Relaxed surfaces of Ni2AsTe2 (P63/mmc)

Miller indices refer to the conventional cell with roughly a = 3.8 Å, c = 16.2 Å. A slab's termination, or an adsorbate's site, needn't be the most stable one. Unless it was free, the lattice is the bulk crystal's, which may come from another functional.

A (0001) slab with O added as an adsorbate (As6Ni12OTe12), relaxed in r2SCAN with the first 15 atoms held:
31
Lattice="0 6.4485 0 -5.5845 3.2242 0 0 0 28.1462" pbc="T T F"
Te -1.862 1.075 5.924
Te -3.723 4.299 5.924
Te 0 4.299 5.924
Ni 0 0 7.262
Ni -1.862 3.224 7.262
Ni -3.723 6.448 7.262
As -3.723 2.149 8.489
As 0 2.149 8.489
As -1.862 5.374 8.489
Ni 0 0 9.723
Ni -1.862 3.224 9.723
Ni -3.723 6.448 9.723
Te -1.862 1.075 11.054
Te -3.723 4.299 11.054
Te 0 4.299 11.054
Te -3.68 2.138 14.605
Te -1.83 5.343 14.605
Te -0.005 2.152 14.666
Ni -3.661 6.457 15.933
Ni -5.561 9.614 15.933
Ni -1.867 3.227 16.006
As -3.75 4.315 17.116
As -1.903 1.107 17.217
As -0.048 4.319 17.217
Ni -0.056 0.079 18.377
Ni -3.819 6.457 18.377
Ni -2.095 3.359 18.507
Te -1.907 5.557 19.757
Te -3.904 8.545 19.757
Te -5.142 5.118 20.015
O -1.205 2.845 20.12

A (0001) slab with O added as an adsorbate (As6Ni12OTe12), relaxed in r2SCAN with the first 15 atoms held:
31
Lattice="0 6.4485 0 -5.5845 3.2242 0 0 0 28.1462" pbc="T T F"
Te -1.862 1.075 5.924
Te -3.723 4.299 5.924
Te 0 4.299 5.924
Ni 0 0 7.262
Ni -1.862 3.224 7.262
Ni -3.723 6.448 7.262
As -3.723 2.149 8.489
As 0 2.149 8.489
As -1.862 5.374 8.489
Ni 0 0 9.723
Ni -1.862 3.224 9.723
Ni -3.723 6.448 9.723
Te -1.862 1.075 11.054
Te -3.723 4.299 11.054
Te 0 4.299 11.054
Te -3.754 2.168 14.572
Te -0.005 2.181 14.636
Te -1.891 5.363 14.636
Ni -5.561 3.211 15.934
Ni -1.886 3.245 15.954
Ni -3.754 6.459 15.954
As -1.852 1.069 17.024
As -3.707 4.319 17.309
As -0.009 4.276 17.309
Ni -0.091 0.052 18.384
Ni -1.874 3.098 18.4
Ni -3.62 6.522 18.4
Te -3.822 2.207 19.732
Te -0.221 2.066 19.956
Te -1.9 5.607 19.956
O -1.439 0.831 21.023

A (0001) slab with O added as an adsorbate (As6Ni12OTe12), relaxed in r2SCAN with the first 15 atoms held:
31
Lattice="0 6.4485 0 -5.5845 3.2242 0 0 0 28.1462" pbc="T T F"
Te -1.862 1.075 5.924
Te -3.723 4.299 5.924
Te 0 4.299 5.924
Ni 0 0 7.262
Ni -1.862 3.224 7.262
Ni -3.723 6.448 7.262
As -3.723 2.149 8.489
As 0 2.149 8.489
As -1.862 5.374 8.489
Ni 0 0 9.723
Ni -1.862 3.224 9.723
Ni -3.723 6.448 9.723
Te -1.862 1.075 11.054
Te -3.723 4.299 11.054
Te 0 4.299 11.054
Te -3.723 2.149 14.646
Te 0 2.149 14.623
Te -1.862 5.374 14.646
Ni 0 0.012 15.967
Ni -1.851 3.218 15.967
Ni -3.734 6.442 15.967
As -3.709 4.291 17.16
As 0 4.315 17.16
As -1.875 7.515 17.16
Ni -1.902 3.248 18.441
Ni 0 6.401 18.441
Ni -3.682 6.472 18.441
Te 0 2.149 19.605
Te -3.723 2.149 19.788
Te -1.862 5.374 19.788
O 0 2.149 21.421

A (0001) slab with OH added as an adsorbate (As6HNi12OTe12), relaxed in r2SCAN with the first 15 atoms held:
32
Lattice="0 6.4485 0 -5.5845 3.2242 0 0 0 28.1462" pbc="T T F"
Te -1.862 1.075 5.924
Te -3.723 4.299 5.924
Te 0 4.299 5.924
Ni 0 0 7.262
Ni -1.862 3.224 7.262
Ni -3.723 6.448 7.262
As -3.723 2.149 8.489
As 0 2.149 8.489
As -1.862 5.374 8.489
Ni 0 0 9.723
Ni -1.862 3.224 9.723
Ni -3.723 6.448 9.723
Te -1.862 1.075 11.054
Te -3.723 4.299 11.054
Te 0 4.299 11.054
Te -3.734 2.188 14.612
Te -5.547 5.396 14.607
Te -1.849 5.39 14.683
Ni -1.845 3.222 15.929
Ni -5.545 3.25 15.985
Ni -3.74 6.473 15.972
As -1.851 1.08 17.102
As -3.709 4.342 17.28
As -5.574 7.562 17.261
Ni -1.845 3.208 18.347
Ni -3.64 6.531 18.445
Ni -0.067 0.081 18.464
Te -3.716 2.28 19.73
Te -5.56 5.511 19.733
Te -1.855 5.535 19.954
O -1.746 6.983 21.435
H -2.332 6.702 22.15

A (0001) slab with OH added as an adsorbate (As6HNi12OTe12), relaxed in r2SCAN with the first 15 atoms held:
32
Lattice="0 6.4485 0 -5.5845 3.2242 0 0 0 28.1462" pbc="T T F"
Te -1.862 1.075 5.924
Te -3.723 4.299 5.924
Te 0 4.299 5.924
Ni 0 0 7.262
Ni -1.862 3.224 7.262
Ni -3.723 6.448 7.262
As -3.723 2.149 8.489
As 0 2.149 8.489
As -1.862 5.374 8.489
Ni 0 0 9.723
Ni -1.862 3.224 9.723
Ni -3.723 6.448 9.723
Te -1.862 1.075 11.054
Te -3.723 4.299 11.054
Te 0 4.299 11.054
Te -3.741 2.16 14.633
Te -1.859 5.337 14.644
Te -5.551 5.39 14.644
Ni -5.576 3.219 15.966
Ni -1.854 3.216 15.97
Ni -3.712 6.446 15.97
As -1.859 1.073 17.105
As -3.725 4.31 17.267
As -0.011 4.295 17.267
Ni -0.072 0.041 18.416
Ni -1.891 3.175 18.424
Ni -3.695 6.499 18.424
Te -3.812 2.201 19.756
Te -0.04 2.171 19.822
Te -1.9 5.397 19.822
O -1.588 0.917 21.173
H -1.148 0.663 21.996
